Relaxed crystal structures

DyNi4As2 (P42/mnm), relaxed in r2SCAN:
{"group": "P4_2/mnm", "cell": {"a": 7.193, "c": 3.734}, "sites": [["Dy", "2a", 0, 0, 0], ["Ni", "8i", 0.1535, 0.5881, 0], ["As", "4f", 0.2816, 0.2816, 0]]}

SrAs3 (C2/m), relaxed in r2SCAN:
{"group": "C2/m", "cell": {"a": 9.662, "b": 7.722, "c": 5.935, "beta": 112.81}, "sites": [["Sr", "4i", 0.1637, 0, 0.3351], ["As", "4i", 0.4972, 0, 0.7893], ["As", "8j", 0.1388, 0.2338, 0.8068]]}

PbAs3 (C2/m), relaxed in r2SCAN:
{"group": "C2/m", "cell": {"a": 8.849, "b": 7.901, "c": 6.422, "beta": 111.93}, "sites": [["Pb", "4i", 0.1653, 0, 0.3719], ["As", "4i", 0.491, 0, 0.8033], ["As", "8j", 0.1543, 0.2484, 0.8042]]}

SnAs (Pm-3m), relaxed in r2SCAN:
{"group": "Pm-3m", "cell": {"a": 3.564}, "sites": [["Sn", "1a", 0, 0, 0], ["As", "1b", 0.5, 0.5, 0.5]]}
